Relaxed structures: Pnma NdRhO3(100) on P42/mnm MgF2(100)

1 cell of NdRhO3(100) on 3 of MgF2(100), with [001] along [01-1]; the film is strained by +4.4% and −3.9% in the plane and −0.8% along its normal. The learned potential PET-MAD placed the film on the substrate, for up to three pairs of terminations. DFT then relaxed up to 6 Å on each side of the interface, with the rest of the substrate held and the rest of the film rigid, and the same atoms of each slab alone.

The interface (48 F, 24 Mg, 16 Nd, 48 O and 16 Rh atoms), relaxed in r2SCAN+rVV10:
152
Lattice="3.0267 4.5863 0 -6.0533 4.5863 0 0 0 56" pbc="T T F"
F -0.001 1.638 7.337
F -3.028 6.224 7.337
F -0.001 6.224 7.337
Mg -1.514 2.237 8.319
Mg -4.541 6.823 8.319
Mg -1.514 6.823 8.319
F -3.027 3.308 9.166
F 0 3.308 9.166
F -3.027 7.894 9.166
F -4.541 5.539 9.779
F -1.514 5.539 9.779
F 1.513 5.539 9.779
Mg -0.001 0.003 10.657
Mg -3.027 4.589 10.657
Mg -0.001 4.589 10.657
F -4.54 3.659 11.545
F -1.514 3.66 11.545
F 1.513 3.66 11.545
F 0 1.375 12.066
F -3.027 5.961 12.066
F 0 5.961 12.066
Mg -1.513 2.293 12.967
Mg 1.513 2.293 12.967
Mg -1.513 6.88 12.967
F -3.027 3.198 13.872
F 0 3.198 13.872
F -3.027 7.784 13.872
F -4.54 5.491 14.355
F -1.513 5.491 14.355
F 1.513 5.491 14.355
Mg 0 0 15.26
Mg -3.027 4.586 15.26
Mg 0 4.586 15.26
F -4.54 3.682 16.165
F -1.513 3.682 16.165
F 1.513 3.682 16.165
F 0 1.388 16.648
F -3.027 5.975 16.648
F 0 5.975 16.648
Mg -1.513 2.293 17.553
Mg 1.513 2.293 17.553
Mg -1.513 6.88 17.553
F -3.027 3.198 18.458
F 0 3.198 18.458
F -3.027 7.784 18.458
F -4.54 5.491 18.942
F -1.513 5.491 18.942
F 1.513 5.491 18.942
Mg 0 0 19.846
Mg -3.027 4.586 19.846
Mg 0 4.586 19.846
F -4.525 3.647 20.734
F -1.523 3.659 20.73
F 1.51 3.667 20.737
F 0.007 1.375 21.264
F -3.016 5.934 21.298
F -0.017 5.935 21.299
Mg -1.522 2.299 22.134
Mg 1.528 2.321 22.18
Mg -1.517 6.883 22.194
F -0.042 3.264 22.982
F -2.989 7.896 22.962
F -3.023 3.222 23.085
F -4.547 5.521 23.585
F 1.514 5.602 23.623
F -1.516 5.524 23.726
Mg 0.045 4.541 24.447
Mg -0.017 0.099 24.487
Mg -3.073 4.563 24.518
F 1.601 3.405 24.972
F -1.681 8.108 25.34
F -1.505 3.522 25.516
O -3.348 5.689 26.156
O 0.407 5.198 26.28
O 0.123 1.096 26.473
Rh -1.547 2.007 27.199
Nd 1.36 3.119 27.246
Rh -4.484 4.433 27.2
Nd -1.537 5.612 27.474
O -3.253 2.9 27.668
O -0.8 3.59 28.39
O -2.711 7.864 28.504
O -3.721 5.087 28.893
O 1.401 5.526 28.898
O 1.176 2.588 29.787
Nd -2.815 3.109 29.921
Rh 0.187 4.258 30.042
O -1.108 5.844 30.124
Rh -3.044 6.545 30.079
Nd 0.175 0.579 30.361
O -0.992 3.143 31.275
O -3.403 4.947 31.314
O 1.073 4.971 31.815
O -2.515 7.625 31.797
Nd -1.344 5.33 32.531
O 0.589 1.33 32.73
Rh -1.298 1.993 32.936
Rh -4.324 4.285 32.938
O -3.186 2.658 33.148
Nd 1.776 3.243 33.341
O -0.65 3.604 34.065
O -3.107 5.539 34.076
O 1.435 5.538 34.688
O -2.164 8.188 34.699
Nd -2.764 3.244 35.423
O 1.354 2.659 35.618
Rh 0.217 4.288 35.825
Rh -2.812 6.582 35.827
O -0.924 5.919 36.035
Nd 0.17 0.747 36.232
O -1.002 3.036 36.967
O -3.462 4.97 36.951
O 1.073 4.971 37.593
O -2.515 7.625 37.575
Nd -1.344 5.33 38.309
O 0.589 1.33 38.509
Rh -1.298 1.993 38.715
Rh -4.324 4.285 38.717
O -3.186 2.658 38.926
Nd 1.776 3.243 39.12
O -0.65 3.604 39.843
O -3.107 5.539 39.855
O 1.435 5.538 40.467
O -2.164 8.188 40.478
Nd -2.764 3.244 41.202
O 1.354 2.659 41.397
Rh 0.217 4.288 41.604
Rh -2.812 6.582 41.606
O -0.924 5.919 41.814
Nd 0.17 0.747 42.01
O -1.002 3.036 42.746
O -3.462 4.97 42.73
O 1.073 4.971 43.372
O -2.515 7.625 43.354
Nd -1.377 5.351 44.161
O 0.563 1.295 44.336
Rh -4.305 4.259 44.517
Rh -1.325 1.988 44.57
O -3.18 2.65 44.893
Nd 1.722 3.24 44.87
O -0.623 3.595 45.617
O -3.099 5.317 45.853
O -2.348 8.326 46.095
O 1.384 5.554 46.344
O 1.598 2.779 47.31
Nd -2.737 3.226 47.318
Rh -2.493 6.762 47.323
Rh 0.147 4.204 47.409
Nd 0.274 0.892 47.782
O -1.095 5.612 47.864
O -0.818 2.876 48.524
O -1.702 8.15 48.567

The strained slab of Pnma NdRhO3(100) alone (16 Nd, 48 O and 16 Rh atoms), relaxed in r2SCAN+rVV10:
80
Lattice="3.0267 4.5863 0 -6.0533 4.5863 0 0 0 35.84" pbc="T T F"
O 0.866 4.973 6.793
O -3.317 6.033 6.765
O 0.311 1.219 7.389
Nd -1.275 5.47 7.559
Rh -1.408 1.877 7.872
Rh -4.322 4.699 7.92
O -3.237 2.844 7.988
Nd 1.728 3.205 7.982
O -0.676 3.599 8.901
O -2.978 5.264 9.236
O -2.376 8.218 9.471
O 1.357 5.622 9.64
O 1.294 2.613 10.322
Nd -2.797 3.185 10.347
Rh 0.181 4.27 10.649
Rh -2.886 6.586 10.694
O -0.992 5.913 10.914
Nd 0.15 0.72 11.104
O -3.464 4.932 11.842
O -1.022 3.099 11.858
O -2.542 7.632 12.441
O 1.047 4.978 12.459
Nd -1.37 5.337 13.175
O 0.562 1.337 13.374
Rh -1.325 2.001 13.581
Rh -4.35 4.293 13.583
O -3.212 2.665 13.792
Nd 1.749 3.25 13.986
O -0.676 3.611 14.709
O -3.134 5.546 14.72
O 1.408 5.545 15.332
O -2.19 8.196 15.344
Nd -2.79 3.251 16.067
O 1.328 2.666 16.263
Rh 0.191 4.295 16.47
Rh -2.839 6.589 16.472
O -0.951 5.926 16.68
Nd 0.144 0.754 16.876
O -1.028 3.043 17.612
O -3.489 4.977 17.596
O 1.047 4.978 18.238
O -2.542 7.632 18.22
Nd -1.37 5.337 18.954
O 0.562 1.337 19.153
Rh -1.325 2.001 19.36
Rh -4.35 4.293 19.361
O -3.212 2.665 19.571
Nd 1.749 3.25 19.765
O -0.676 3.611 20.488
O -3.134 5.546 20.499
O 1.408 5.545 21.111
O -2.19 8.196 21.122
Nd -2.79 3.251 21.846
O 1.328 2.666 22.041
Rh 0.191 4.295 22.249
Rh -2.839 6.589 22.25
O -0.951 5.926 22.459
Nd 0.144 0.754 22.655
O -1.028 3.043 23.39
O -3.489 4.977 23.374
O 1.047 4.978 24.017
O -2.542 7.632 23.998
Nd -1.403 5.358 24.805
O 0.536 1.302 24.981
Rh -1.351 1.995 25.214
Rh -4.331 4.266 25.161
O -3.206 2.658 25.538
Nd 1.696 3.247 25.514
O -0.649 3.602 26.262
O -3.125 5.324 26.498
O -2.374 8.333 26.739
O 1.357 5.561 26.988
O 1.572 2.786 27.954
Nd -2.763 3.233 27.962
Rh -2.52 6.769 27.967
Rh 0.121 4.211 28.054
Nd 0.248 0.899 28.426
O -1.122 5.62 28.509
O -0.845 2.883 29.168
O -1.728 8.157 29.212

The interface (48 F, 24 Mg, 16 Nd, 48 O and 16 Rh atoms), relaxed in r2SCAN+rVV10:
152
Lattice="3.0267 4.5863 0 -6.0533 4.5863 0 0 0 56" pbc="T T F"
F -0.001 1.638 7.262
F -3.028 6.224 7.262
F -0.001 6.224 7.262
Mg -1.514 2.237 8.244
Mg -4.541 6.823 8.244
Mg -1.514 6.823 8.244
F -3.027 3.308 9.091
F 0 3.308 9.091
F -3.027 7.894 9.091
F -4.541 5.539 9.704
F -1.514 5.539 9.704
F 1.513 5.539 9.704
Mg -0.001 0.003 10.582
Mg -3.027 4.589 10.582
Mg -0.001 4.589 10.582
F -4.54 3.659 11.47
F -1.514 3.66 11.47
F 1.513 3.66 11.47
F 0 1.375 11.992
F -3.027 5.961 11.992
F 0 5.961 11.992
Mg -1.513 2.293 12.892
Mg 1.513 2.293 12.892
Mg -1.513 6.88 12.892
F -3.027 3.198 13.797
F 0 3.198 13.797
F -3.027 7.784 13.797
F -4.54 5.491 14.28
F -1.513 5.491 14.28
F 1.513 5.491 14.28
Mg 0 0 15.185
Mg -3.027 4.586 15.185
Mg 0 4.586 15.185
F -4.54 3.682 16.09
F -1.513 3.682 16.09
F 1.513 3.682 16.09
F 0 1.388 16.573
F -3.027 5.975 16.573
F 0 5.975 16.573
Mg -1.513 2.293 17.478
Mg 1.513 2.293 17.478
Mg -1.513 6.88 17.478
F -3.027 3.198 18.383
F 0 3.198 18.383
F -3.027 7.784 18.383
F -4.54 5.491 18.867
F -1.513 5.491 18.867
F 1.513 5.491 18.867
Mg 0 0 19.771
Mg -3.027 4.586 19.771
Mg 0 4.586 19.771
F -4.537 3.659 20.667
F -1.529 3.67 20.657
F 1.524 3.67 20.692
F 0.02 1.394 21.163
F -3.041 5.925 21.229
F -0.003 5.966 21.182
Mg -1.494 2.294 22.059
Mg -1.516 6.876 22.061
Mg 1.482 2.304 22.166
F -0.066 3.317 22.913
F -3.018 3.182 23.022
F -2.993 7.745 22.993
F -4.608 5.367 23.494
F 1.594 5.544 23.465
F -1.466 5.614 23.597
Mg -2.987 4.597 24.302
Mg 0.101 4.684 24.441
Mg 2.944 4.49 24.454
F 1.396 3.449 24.994
F -1.469 3.938 25.449
F -3.394 5.744 25.736
O -2.386 8.364 26.113
O 0.67 5.704 26.161
O 0.353 2.002 26.98
Nd -1.467 6.204 27.037
Rh -1.502 2.631 27.294
Rh -4.524 5.034 27.375
Nd 1.594 3.913 27.508
O -3.328 3.424 27.634
O -0.839 4.344 28.393
O -3.262 6.25 28.507
O -1.687 1.661 29.002
O -5.444 4.418 29.034
Nd -2.901 4.017 29.827
O 1.203 3.408 29.851
Rh 0.083 5.05 30.122
Rh -2.969 7.367 30.16
O -1.072 6.702 30.354
Nd 0.04 1.534 30.575
O -1.13 3.88 31.323
O -3.563 5.734 31.3
O 0.951 5.771 31.924
O -2.638 8.425 31.906
Nd -1.466 6.13 32.64
O 0.467 2.13 32.84
Rh -1.42 2.793 33.046
Rh -4.446 5.085 33.048
O -3.308 3.458 33.257
Nd 1.654 4.043 33.451
O -0.772 4.404 34.174
O -3.229 6.339 34.186
O -1.714 1.751 34.798
O -5.313 4.402 34.809
Nd -2.886 4.044 35.532
O 1.232 3.459 35.728
Rh 0.095 5.088 35.935
Rh -2.934 7.382 35.937
O -1.047 6.719 36.145
Nd 0.048 1.547 36.341
O -1.124 3.836 37.077
O -3.585 5.77 37.061
O 0.951 5.771 37.703
O -2.638 8.425 37.685
Nd -1.466 6.13 38.419
O 0.467 2.13 38.618
Rh -1.42 2.793 38.825
Rh -4.446 5.085 38.827
O -3.308 3.458 39.036
Nd 1.654 4.043 39.23
O -0.772 4.404 39.953
O -3.229 6.339 39.965
O -1.714 1.751 40.577
O -5.313 4.402 40.588
Nd -2.886 4.044 41.311
O 1.232 3.459 41.507
Rh 0.095 5.088 41.714
Rh -2.934 7.382 41.716
O -1.047 6.719 41.924
Nd 0.048 1.547 42.12
O -3.585 5.77 42.84
O -1.124 3.836 42.856
O 0.951 5.771 43.482
O -2.638 8.425 43.464
Nd -1.453 6.17 44.223
O 0.427 2.125 44.444
Rh -1.442 2.802 44.674
Rh -4.461 5.088 44.684
O -3.3 3.483 44.973
Nd 1.662 4.07 45.048
O -0.79 4.415 45.721
O -3.255 6.364 45.723
O -1.746 1.706 46.403
O -5.348 4.432 46.446
O 1.27 3.492 47.373
Nd -2.939 4.031 47.351
Rh -0.065 5.035 47.531
Rh -2.953 7.229 47.513
O -1.161 6.585 47.865
Nd 0.018 1.682 48.019
O -1.024 3.712 48.63
O -3.816 5.832 48.585

The strained slab of Pnma NdRhO3(100) alone (16 Nd, 48 O and 16 Rh atoms), relaxed in r2SCAN+rVV10:
80
Lattice="3.0267 4.5863 0 -6.0533 4.5863 0 0 0 35.84" pbc="T T F"
O 0.65 5.677 6.839
O -2.644 8.141 6.799
Nd -1.585 6.116 7.375
O 0.32 1.923 7.535
Rh -1.524 2.525 7.864
Rh -4.675 4.888 7.853
O -3.423 3.263 8.125
Nd 1.502 3.884 8.074
O -0.891 4.38 8.938
O -3.285 6.168 8.994
O -5.393 4.39 9.645
O -1.746 1.772 9.665
Nd -2.909 4.016 10.306
O 1.189 3.405 10.395
Rh 0.055 5.063 10.657
Rh -2.974 7.331 10.668
O -1.091 6.695 10.923
Nd 0.042 1.532 11.142
O -3.578 5.712 11.843
O -1.155 3.879 11.867
O -2.66 8.396 12.446
O 0.929 5.742 12.464
Nd -1.488 6.101 13.18
O 0.444 2.101 13.379
Rh -1.443 2.764 13.586
Rh -4.468 5.056 13.588
O -3.33 3.429 13.797
Nd 1.631 4.014 13.991
O -0.794 4.375 14.714
O -3.252 6.31 14.725
O -1.736 1.722 15.337
O -5.335 4.373 15.349
Nd -2.908 4.015 16.072
O 1.21 3.43 16.268
Rh 0.072 5.059 16.475
Rh -2.957 7.353 16.477
O -1.069 6.689 16.685
Nd 0.026 1.518 16.881
O -1.146 3.807 17.617
O -3.607 5.74 17.601
O 0.929 5.742 18.243
O -2.66 8.396 18.225
Nd -1.488 6.101 18.959
O 0.444 2.101 19.158
Rh -1.443 2.764 19.364
Rh -4.468 5.056 19.366
O -3.33 3.429 19.576
Nd 1.631 4.014 19.769
O -0.794 4.375 20.492
O -3.252 6.31 20.504
O -1.736 1.722 21.116
O -5.335 4.373 21.127
Nd -2.908 4.015 21.851
O 1.21 3.43 22.046
Rh 0.072 5.059 22.253
Rh -2.957 7.353 22.255
O -1.069 6.689 22.463
Nd 0.026 1.518 22.66
O -1.146 3.807 23.395
O -3.607 5.74 23.379
O 0.929 5.742 24.022
O -2.66 8.396 24.003
Nd -1.475 6.14 24.763
O 0.405 2.096 24.983
Rh -1.464 2.773 25.214
Rh -4.483 5.059 25.223
O -3.322 3.454 25.512
Nd 1.64 4.041 25.588
O -0.813 4.386 26.261
O -3.277 6.335 26.262
O -1.768 1.677 26.943
O -5.371 4.403 26.986
O 1.248 3.463 27.913
Nd -2.961 4.002 27.891
Rh -0.088 5.006 28.07
Rh -2.975 7.2 28.052
O -1.184 6.556 28.405
Nd -0.004 1.653 28.558
O -3.838 5.803 29.124
O -1.047 3.683 29.169
